Relaxed structures: P63/mmc Ta3AlC2(0001) on R-3m CaCN2(01-12)

10 cells of Ta3AlC2(0001) on 4 of CaCN2(01-12), with [1-100] along [01-1-1]; the film is strained by +0.8% and −4.8% in the plane and +1.6% along its normal. The learned potential PET-MAD placed the film on the substrate, for up to three pairs of terminations. DFT then relaxed up to 6 Å on each side of the interface, with the rest of the substrate held and the rest of the film rigid, and the same atoms of each slab alone.

The interface (20 Al, 68 C, 28 Ca, 56 N and 60 Ta atoms), relaxed in r2SCAN+rVV10:
232
Lattice="0 5.3789 0 -14.6676 0 0 0 0 51.2" pbc="T T F"
N -12.832 1.681 6.605
N -9.165 1.681 6.605
N -5.499 1.681 6.605
N -1.832 1.681 6.605
C -12.832 0.521 6.97
C -9.165 0.521 6.97
C -5.498 0.521 6.97
C -1.831 0.521 6.97
Ca -14.664 3.148 7.047
Ca -10.997 3.148 7.047
Ca -7.33 3.148 7.047
Ca -3.664 3.148 7.047
N -12.831 4.724 7.36
N -9.164 4.724 7.36
N -5.497 4.724 7.36
N -1.83 4.724 7.36
N -11.001 2.965 9.447
N -7.334 2.965 9.447
N -3.667 2.965 9.447
N 0 2.965 9.447
C -11.001 1.831 9.908
C -7.334 1.831 9.908
C -3.667 1.831 9.908
C 0 1.831 9.908
Ca -12.832 4.524 9.867
Ca -9.165 4.524 9.867
Ca -5.499 4.524 9.867
Ca -1.832 4.524 9.867
N -11 0.696 10.369
N -7.333 0.696 10.369
N -3.666 0.696 10.369
N 0.001 0.696 10.369
N -12.834 4.2 12.327
N -9.167 4.2 12.327
N -5.5 4.2 12.327
N -1.833 4.2 12.327
Ca -11.001 0.379 12.811
Ca -7.334 0.379 12.811
Ca -3.667 0.379 12.811
Ca 0 0.379 12.811
C -12.834 3.069 12.811
C -9.167 3.069 12.811
C -5.5 3.069 12.811
C -1.833 3.069 12.811
N -12.834 1.938 13.296
N -9.167 1.938 13.296
N -5.5 1.938 13.296
N -1.833 1.938 13.296
N -11.001 0.071 15.246
N -7.334 0.071 15.246
N -3.667 0.071 15.246
N 0 0.071 15.246
Ca -12.834 1.629 15.731
Ca -9.167 1.629 15.731
Ca -5.5 1.629 15.731
Ca -1.833 1.629 15.731
C -11.001 4.319 15.731
C -7.334 4.319 15.731
C -3.667 4.319 15.731
C 0 4.319 15.731
N -11.001 3.188 16.215
N -7.334 3.188 16.215
N -3.667 3.188 16.215
N 0 3.188 16.215
N -12.834 1.321 18.166
N -9.167 1.321 18.166
N -5.5 1.321 18.166
N -1.833 1.321 18.166
C -12.834 0.19 18.65
C -9.167 0.19 18.65
C -5.5 0.19 18.65
C -1.833 0.19 18.65
Ca -11.001 2.879 18.65
Ca -7.334 2.879 18.65
Ca -3.667 2.879 18.65
Ca 0 2.879 18.65
N -12.834 4.438 19.134
N -9.167 4.438 19.134
N -5.5 4.438 19.134
N -1.833 4.438 19.134
N -10.995 2.566 21.062
N -7.32 2.566 21.071
N -3.666 2.575 21.075
N -0.005 2.558 21.074
C -10.995 1.442 21.546
Ca -5.498 4.143 21.524
Ca -1.826 4.141 21.52
C -14.662 1.442 21.58
C -7.328 1.448 21.574
C -3.663 1.446 21.555
Ca -12.825 4.09 21.635
Ca -9.165 4.095 21.633
N -10.995 0.317 22.043
N -3.661 0.314 22.033
N -14.651 0.322 22.089
N -7.336 0.328 22.081
N -1.799 3.742 23.885
N -5.535 3.761 23.903
N -12.771 3.857 24.031
N -9.195 3.874 24.026
Ca -10.992 0.144 24.416
C -5.427 2.673 24.443
C -1.877 2.654 24.43
Ca -3.652 5.327 24.454
Ca -0.058 5.327 24.469
Ca -7.261 5.369 24.462
N -5.339 1.568 24.985
N -1.938 1.552 24.98
C -12.638 3.443 25.224
C -9.293 3.452 25.22
N -12.473 2.223 25.871
N -9.402 2.226 25.87
Ta -10.939 1.495 27.323
Ta -5.124 1.485 27.273
Ta -2.089 1.481 27.271
Ta -13.822 1.519 27.398
Ta -8.058 1.523 27.399
Ta -12.409 4.136 27.359
Ta -9.468 4.139 27.359
Ta -6.542 4.176 27.46
Ta -3.603 4.153 27.465
Ta -0.665 4.169 27.465
C -3.604 2.349 28.601
C -6.534 2.383 28.648
C -10.938 5.078 28.645
C -5.068 5.096 28.646
C -2.14 5.095 28.647
C -12.392 2.384 28.7
C -9.486 2.386 28.7
C -0.676 2.379 28.651
C -13.86 5.082 28.663
C -8.015 5.083 28.663
Ta -3.604 0.632 29.932
Ta -12.408 0.6 29.986
Ta -9.467 0.601 29.987
Ta -6.527 0.625 29.966
Ta -0.681 0.623 29.967
Ta -13.889 3.301 29.989
Ta -10.938 3.31 30.016
Ta -7.986 3.302 29.988
Ta -5.064 3.295 29.97
Ta -2.144 3.294 29.973
C -13.877 1.532 31.318
C -10.938 1.53 31.319
C -7.998 1.533 31.318
C -5.067 1.538 31.313
C -2.14 1.537 31.313
C -12.412 4.224 31.33
C -9.463 4.224 31.33
C -6.528 4.23 31.31
C -3.604 4.229 31.304
C -0.679 4.229 31.311
Ta -12.404 2.456 32.609
Ta -9.471 2.456 32.609
Ta -6.537 2.456 32.609
Ta -3.604 2.456 32.609
Ta -0.67 2.456 32.609
Ta -13.871 5.145 32.609
Ta -10.937 5.145 32.609
Ta -8.004 5.145 32.609
Ta -5.07 5.145 32.609
Ta -2.137 5.145 32.609
Al -12.403 0.7 34.853
Al -9.47 0.7 34.853
Al -6.536 0.7 34.853
Al -3.603 0.7 34.853
Al -0.669 0.7 34.853
Al -13.87 3.389 34.853
Al -10.936 3.389 34.853
Al -8.003 3.389 34.853
Al -5.069 3.389 34.853
Al -2.136 3.389 34.853
Ta -12.404 2.454 37.097
Ta -9.471 2.454 37.097
Ta -6.537 2.454 37.097
Ta -3.604 2.454 37.097
Ta -0.67 2.454 37.097
Ta -13.871 5.144 37.097
Ta -10.937 5.144 37.097
Ta -8.004 5.144 37.097
Ta -5.07 5.144 37.097
Ta -2.137 5.144 37.097
C -13.871 1.532 38.397
C -10.937 1.532 38.397
C -8.004 1.532 38.397
C -5.07 1.532 38.397
C -2.137 1.532 38.397
C -12.404 4.221 38.397
C -9.471 4.221 38.397
C -6.537 4.221 38.397
C -3.604 4.221 38.397
C -0.67 4.221 38.397
Ta -12.404 0.616 39.719
Ta -9.471 0.616 39.719
Ta -6.537 0.616 39.719
Ta -3.603 0.616 39.719
Ta -0.67 0.616 39.719
Ta -13.871 3.306 39.719
Ta -10.937 3.306 39.719
Ta -8.004 3.306 39.719
Ta -5.07 3.306 39.719
Ta -2.137 3.306 39.719
C -12.406 2.389 41.043
C -9.472 2.389 41.043
C -6.539 2.389 41.043
C -3.605 2.389 41.043
C -0.672 2.389 41.043
C -13.873 5.079 41.043
C -10.939 5.079 41.043
C -8.005 5.079 41.043
C -5.072 5.079 41.043
C -2.138 5.079 41.043
Ta -13.874 1.464 42.323
Ta -10.94 1.464 42.323
Ta -8.007 1.464 42.323
Ta -5.073 1.464 42.323
Ta -2.14 1.464 42.323
Ta -12.407 4.153 42.323
Ta -9.473 4.153 42.323
Ta -6.54 4.153 42.323
Ta -3.606 4.153 42.323
Ta -0.673 4.153 42.323
Al -12.406 0.555 44.542
Al -9.472 0.555 44.542
Al -6.539 0.555 44.542
Al -3.605 0.555 44.542
Al -0.672 0.555 44.542
Al -13.873 3.244 44.542
Al -10.939 3.244 44.542
Al -8.006 3.244 44.542
Al -5.072 3.244 44.542
Al -2.139 3.244 44.542

The strained slab of P63/mmc Ta3AlC2(0001) alone (20 Al, 40 C and 60 Ta atoms), relaxed in r2SCAN+rVV10:
120
Lattice="0 5.3789 0 -14.6676 0 0 0 0 30.24" pbc="T T F"
Ta -13.851 1.461 6.559
Ta -10.918 1.461 6.56
Ta -7.984 1.461 6.559
Ta -5.05 1.461 6.559
Ta -2.117 1.461 6.559
Ta -12.384 4.15 6.56
Ta -9.451 4.15 6.56
Ta -6.517 4.151 6.559
Ta -3.584 4.15 6.56
Ta -0.65 4.151 6.559
C -12.384 2.376 7.801
C -9.451 2.376 7.801
C -6.517 2.376 7.801
C -3.584 2.376 7.801
C -0.65 2.376 7.801
C -13.851 5.066 7.801
C -10.918 5.066 7.801
C -7.984 5.066 7.801
C -5.051 5.066 7.801
C -2.117 5.066 7.801
Ta -12.384 0.605 9.122
Ta -9.451 0.605 9.122
Ta -6.517 0.605 9.122
Ta -3.584 0.605 9.122
Ta -0.65 0.605 9.122
Ta -13.851 3.294 9.122
Ta -10.918 3.294 9.122
Ta -7.984 3.294 9.122
Ta -5.051 3.294 9.122
Ta -2.117 3.294 9.122
C -13.851 1.529 10.469
C -10.918 1.529 10.469
C -7.984 1.529 10.469
C -5.051 1.529 10.469
C -2.117 1.529 10.469
C -12.384 4.218 10.469
C -9.451 4.218 10.469
C -6.517 4.218 10.469
C -3.584 4.218 10.469
C -0.65 4.218 10.469
Ta -12.384 2.451 11.771
Ta -9.451 2.451 11.771
Ta -6.517 2.451 11.771
Ta -3.584 2.451 11.771
Ta -0.65 2.451 11.771
Ta -13.851 5.14 11.771
Ta -10.918 5.14 11.771
Ta -7.984 5.14 11.771
Ta -5.051 5.14 11.771
Ta -2.117 5.14 11.771
Al -12.383 0.695 14.015
Al -9.45 0.695 14.015
Al -6.516 0.695 14.015
Al -3.583 0.695 14.015
Al -0.649 0.695 14.015
Al -13.85 3.384 14.015
Al -10.917 3.384 14.015
Al -7.983 3.384 14.015
Al -5.05 3.384 14.015
Al -2.116 3.384 14.015
Ta -12.384 2.449 16.259
Ta -9.451 2.449 16.259
Ta -6.517 2.449 16.259
Ta -3.584 2.449 16.259
Ta -0.65 2.449 16.259
Ta -13.851 5.139 16.259
Ta -10.918 5.139 16.259
Ta -7.984 5.139 16.259
Ta -5.05 5.139 16.259
Ta -2.117 5.139 16.259
C -13.851 1.527 17.559
C -10.918 1.527 17.559
C -7.984 1.527 17.559
C -5.051 1.527 17.559
C -2.117 1.527 17.559
C -12.384 4.216 17.559
C -9.451 4.216 17.559
C -6.517 4.216 17.559
C -3.584 4.216 17.559
C -0.65 4.216 17.559
Ta -12.384 0.611 18.881
Ta -9.451 0.611 18.881
Ta -6.517 0.611 18.881
Ta -3.584 0.611 18.881
Ta -0.65 0.611 18.881
Ta -13.851 3.3 18.881
Ta -10.917 3.3 18.881
Ta -7.984 3.3 18.881
Ta -5.05 3.3 18.881
Ta -2.117 3.3 18.881
C -12.386 2.384 20.205
C -9.452 2.384 20.205
C -6.519 2.384 20.205
C -3.585 2.384 20.205
C -0.652 2.384 20.205
C -13.853 5.074 20.205
C -10.919 5.074 20.205
C -7.986 5.074 20.205
C -5.052 5.074 20.205
C -2.119 5.074 20.205
Ta -13.854 1.459 21.485
Ta -10.92 1.459 21.485
Ta -7.987 1.459 21.485
Ta -5.053 1.459 21.485
Ta -2.12 1.459 21.485
Ta -12.387 4.148 21.485
Ta -9.454 4.148 21.485
Ta -6.52 4.148 21.485
Ta -3.587 4.148 21.485
Ta -0.653 4.148 21.485
Al -12.386 0.55 23.704
Al -9.453 0.55 23.704
Al -6.519 0.55 23.704
Al -3.586 0.55 23.704
Al -0.652 0.55 23.704
Al -13.853 3.239 23.704
Al -10.919 3.239 23.704
Al -7.986 3.239 23.704
Al -5.052 3.239 23.704
Al -2.119 3.239 23.704

The interface (20 Al, 68 C, 28 Ca, 56 N and 60 Ta atoms), relaxed in r2SCAN+rVV10:
232
Lattice="0 5.3789 0 -14.6676 0 0 0 0 51.2" pbc="T T F"
N -12.832 1.681 6.635
N -9.165 1.681 6.635
N -5.499 1.681 6.635
N -1.832 1.681 6.635
C -12.832 0.521 7
C -9.165 0.521 7
C -5.498 0.521 7
C -1.831 0.521 7
Ca -14.664 3.148 7.077
Ca -10.997 3.148 7.077
Ca -7.33 3.148 7.077
Ca -3.664 3.148 7.077
N -12.831 4.724 7.39
N -9.164 4.724 7.39
N -5.497 4.724 7.39
N -1.83 4.724 7.39
N -11.001 2.965 9.477
N -7.334 2.965 9.477
N -3.667 2.965 9.477
N 0 2.965 9.477
C -11.001 1.831 9.938
C -7.334 1.831 9.938
C -3.667 1.831 9.938
C 0 1.831 9.938
Ca -12.832 4.524 9.897
Ca -9.165 4.524 9.897
Ca -5.499 4.524 9.897
Ca -1.832 4.524 9.897
N -11 0.696 10.399
N -7.333 0.696 10.399
N -3.666 0.696 10.399
N 0.001 0.696 10.399
N -12.834 4.2 12.357
N -9.167 4.2 12.357
N -5.5 4.2 12.357
N -1.833 4.2 12.357
Ca -11.001 0.379 12.841
Ca -7.334 0.379 12.841
Ca -3.667 0.379 12.841
Ca 0 0.379 12.841
C -12.834 3.069 12.841
C -9.167 3.069 12.841
C -5.5 3.069 12.841
C -1.833 3.069 12.841
N -12.834 1.938 13.326
N -9.167 1.938 13.326
N -5.5 1.938 13.326
N -1.833 1.938 13.326
N -11.001 0.071 15.277
N -7.334 0.071 15.277
N -3.667 0.071 15.277
N 0 0.071 15.277
Ca -12.834 1.629 15.761
Ca -9.167 1.629 15.761
Ca -5.5 1.629 15.761
Ca -1.833 1.629 15.761
C -11.001 4.319 15.761
C -7.334 4.319 15.761
C -3.667 4.319 15.761
C 0 4.319 15.761
N -11.001 3.188 16.245
N -7.334 3.188 16.245
N -3.667 3.188 16.245
N 0 3.188 16.245
N -12.834 1.321 18.196
N -9.167 1.321 18.196
N -5.5 1.321 18.196
N -1.833 1.321 18.196
C -12.834 0.19 18.68
C -9.167 0.19 18.68
C -5.5 0.19 18.68
C -1.833 0.19 18.68
Ca -11.001 2.879 18.68
Ca -7.334 2.879 18.68
Ca -3.667 2.879 18.68
Ca 0 2.879 18.68
N -12.834 4.438 19.164
N -9.167 4.438 19.164
N -5.5 4.438 19.164
N -1.833 4.438 19.164
N -11 2.546 21.082
N -7.321 2.566 21.104
N -3.667 2.56 21.135
N -0.012 2.564 21.104
C -14.653 1.443 21.604
C -11.001 1.426 21.587
C -7.348 1.445 21.603
Ca -12.828 4.112 21.567
Ca -9.174 4.112 21.567
Ca -5.502 4.149 21.617
Ca -1.831 4.146 21.616
C -3.666 1.46 21.683
N -14.628 0.321 22.106
N -11.001 0.308 22.094
N -7.374 0.323 22.104
N -3.664 0.355 22.229
N -12.788 3.687 23.922
N -9.213 3.689 23.923
N -5.565 3.772 23.993
N -1.765 3.76 23.992
Ca -14.543 5.34 24.531
Ca -11.001 5.334 24.514
Ca -7.46 5.346 24.529
C -12.714 2.675 24.596
C -9.29 2.678 24.596
C -5.885 2.789 24.647
C -1.458 2.774 24.647
Ca -3.662 5.243 24.655
N -12.644 1.63 25.261
N -9.363 1.633 25.261
N -6.199 1.804 25.317
N -1.156 1.785 25.319
Al -12.514 1.683 27.275
Al -9.492 1.686 27.275
Al -6.49 1.816 27.308
Al -0.848 1.81 27.311
Al -3.673 1.906 27.404
Al -13.966 4.441 27.411
Al -11.003 4.434 27.405
Al -8.04 4.443 27.41
Al -5.104 4.477 27.439
Al -2.228 4.46 27.441
Ta -13.943 2.699 29.549
Ta -11.002 2.686 29.535
Ta -8.062 2.701 29.548
Ta -12.477 0.01 29.615
Ta -9.527 0.011 29.614
Ta -6.59 0.035 29.622
Ta -0.746 0.032 29.623
Ta -5.134 2.719 29.608
Ta -2.203 2.717 29.61
Ta -3.668 0.034 29.654
C -13.936 0.933 30.881
C -11.002 0.926 30.872
C -8.069 0.934 30.88
C -5.136 0.943 30.904
C -2.201 0.942 30.905
C -12.467 3.611 30.864
C -9.537 3.611 30.863
C -6.613 3.629 30.886
C -3.669 3.629 30.906
C -0.724 3.628 30.887
Ta -12.466 1.851 32.195
Ta -9.538 1.851 32.194
Ta -6.607 1.854 32.209
Ta -3.669 1.856 32.221
Ta -0.73 1.853 32.209
Ta -13.932 4.535 32.218
Ta -11.002 4.533 32.213
Ta -8.073 4.536 32.218
Ta -5.139 4.54 32.229
Ta -2.198 4.54 32.229
C -12.469 0.084 33.532
C -9.535 0.084 33.532
C -6.602 0.084 33.532
C -3.668 0.084 33.532
C -0.735 0.084 33.532
C -13.936 2.774 33.532
C -11.002 2.774 33.532
C -8.069 2.774 33.532
C -5.135 2.774 33.532
C -2.202 2.774 33.532
Ta -13.936 1.008 34.832
Ta -11.002 1.008 34.832
Ta -8.069 1.008 34.832
Ta -5.135 1.008 34.832
Ta -2.202 1.008 34.832
Ta -12.469 3.697 34.832
Ta -9.536 3.697 34.832
Ta -6.602 3.697 34.832
Ta -3.669 3.697 34.832
Ta -0.735 3.697 34.832
Al -12.468 1.938 37.075
Al -9.534 1.938 37.075
Al -6.601 1.938 37.075
Al -3.667 1.938 37.075
Al -0.734 1.938 37.075
Al -13.934 4.627 37.075
Al -11.001 4.627 37.075
Al -8.067 4.627 37.075
Al -5.134 4.627 37.075
Al -2.2 4.627 37.075
Ta -13.935 1.007 39.319
Ta -11.001 1.007 39.319
Ta -8.068 1.007 39.319
Ta -5.134 1.007 39.319
Ta -2.201 1.007 39.319
Ta -12.468 3.696 39.319
Ta -9.534 3.696 39.319
Ta -6.601 3.696 39.319
Ta -3.667 3.696 39.319
Ta -0.734 3.696 39.319
C -12.467 0.077 40.613
C -9.534 0.077 40.613
C -6.6 0.077 40.613
C -3.667 0.077 40.613
C -0.733 0.077 40.613
C -13.934 2.767 40.613
C -11.001 2.767 40.613
C -8.067 2.767 40.613
C -5.133 2.767 40.613
C -2.2 2.767 40.613
Ta -12.468 1.842 41.955
Ta -9.534 1.842 41.955
Ta -6.601 1.842 41.955
Ta -3.667 1.842 41.955
Ta -0.734 1.842 41.955
Ta -13.934 4.531 41.955
Ta -11.001 4.531 41.955
Ta -8.067 4.531 41.955
Ta -5.134 4.531 41.955
Ta -2.2 4.531 41.955
C -13.933 0.935 43.274
C -10.999 0.935 43.274
C -8.066 0.935 43.274
C -5.132 0.935 43.274
C -2.199 0.935 43.274
C -12.466 3.624 43.274
C -9.533 3.624 43.274
C -6.599 3.624 43.274
C -3.666 3.624 43.274
C -0.732 3.624 43.274
Ta -12.465 0.029 44.553
Ta -9.531 0.029 44.553
Ta -6.598 0.029 44.553
Ta -3.664 0.029 44.553
Ta -0.731 0.029 44.553
Ta -13.931 2.719 44.553
Ta -10.998 2.719 44.553
Ta -8.064 2.719 44.553
Ta -5.131 2.719 44.553
Ta -2.197 2.719 44.553

The strained slab of P63/mmc Ta3AlC2(0001) alone (20 Al, 40 C and 60 Ta atoms), relaxed in r2SCAN+rVV10:
120
Lattice="0 5.3789 0 -14.6676 0 0 0 0 30.24" pbc="T T F"
Al -12.468 1.752 6.505
Al -9.534 1.752 6.505
Al -6.601 1.752 6.505
Al -3.667 1.752 6.505
Al -0.734 1.752 6.505
Al -13.935 4.441 6.505
Al -11.001 4.441 6.505
Al -8.068 4.442 6.505
Al -5.134 4.441 6.505
Al -2.201 4.441 6.505
Ta -13.935 2.677 8.752
Ta -11.001 2.677 8.752
Ta -8.068 2.677 8.752
Ta -5.134 2.677 8.752
Ta -2.201 2.677 8.752
Ta -12.468 5.367 8.752
Ta -9.534 5.367 8.752
Ta -6.601 5.367 8.752
Ta -3.667 5.367 8.752
Ta -0.734 5.367 8.752
C -13.935 0.899 10.037
C -11.001 0.899 10.037
C -8.068 0.899 10.037
C -5.134 0.899 10.037
C -2.201 0.899 10.037
C -12.468 3.588 10.037
C -9.534 3.588 10.037
C -6.601 3.588 10.037
C -3.667 3.588 10.037
C -0.734 3.588 10.037
Ta -12.468 1.814 11.369
Ta -9.534 1.814 11.369
Ta -6.601 1.814 11.369
Ta -3.667 1.814 11.369
Ta -0.734 1.814 11.369
Ta -13.935 4.504 11.369
Ta -11.001 4.504 11.369
Ta -8.068 4.504 11.369
Ta -5.134 4.504 11.369
Ta -2.201 4.504 11.369
C -12.468 0.048 12.682
C -9.534 0.048 12.682
C -6.601 0.048 12.682
C -3.667 0.048 12.682
C -0.734 0.048 12.682
C -13.935 2.737 12.682
C -11.001 2.737 12.682
C -8.068 2.737 12.682
C -5.134 2.737 12.682
C -2.201 2.737 12.682
Ta -13.935 0.972 13.982
Ta -11.001 0.972 13.982
Ta -8.068 0.972 13.982
Ta -5.134 0.972 13.982
Ta -2.201 0.972 13.982
Ta -12.468 3.661 13.982
Ta -9.534 3.661 13.982
Ta -6.601 3.661 13.982
Ta -3.667 3.661 13.982
Ta -0.734 3.661 13.982
Al -12.467 1.901 16.225
Al -9.533 1.901 16.225
Al -6.599 1.901 16.225
Al -3.666 1.901 16.225
Al -0.733 1.901 16.225
Al -13.933 4.591 16.225
Al -11 4.591 16.225
Al -8.066 4.591 16.225
Al -5.133 4.591 16.225
Al -2.199 4.591 16.225
Ta -13.934 0.971 18.468
Ta -11 0.971 18.468
Ta -8.067 0.971 18.468
Ta -5.133 0.971 18.468
Ta -2.2 0.971 18.468
Ta -12.467 3.66 18.468
Ta -9.533 3.66 18.468
Ta -6.6 3.66 18.468
Ta -3.666 3.66 18.468
Ta -0.733 3.66 18.468
C -12.466 0.041 19.763
C -9.533 0.041 19.763
C -6.599 0.041 19.763
C -3.666 0.041 19.763
C -0.732 0.041 19.763
C -13.933 2.73 19.763
C -10.999 2.73 19.763
C -8.066 2.73 19.763
C -5.132 2.73 19.763
C -2.199 2.73 19.763
Ta -12.466 1.806 21.105
Ta -9.533 1.806 21.105
Ta -6.599 1.806 21.105
Ta -3.666 1.806 21.105
Ta -0.732 1.806 21.105
Ta -13.933 4.495 21.105
Ta -11 4.495 21.105
Ta -8.066 4.495 21.105
Ta -5.133 4.495 21.105
Ta -2.199 4.495 21.105
C -13.932 0.899 22.424
C -10.998 0.899 22.424
C -8.065 0.899 22.424
C -5.131 0.899 22.424
C -2.198 0.899 22.424
C -12.465 3.588 22.424
C -9.532 3.588 22.424
C -6.598 3.588 22.424
C -3.664 3.588 22.424
C -0.731 3.588 22.424
Ta -13.93 2.682 23.703
Ta -10.997 2.682 23.703
Ta -8.063 2.682 23.703
Ta -5.13 2.682 23.703
Ta -2.196 2.682 23.703
Ta -12.463 5.372 23.703
Ta -9.53 5.372 23.703
Ta -6.596 5.372 23.703
Ta -3.663 5.372 23.703
Ta -0.729 5.372 23.703
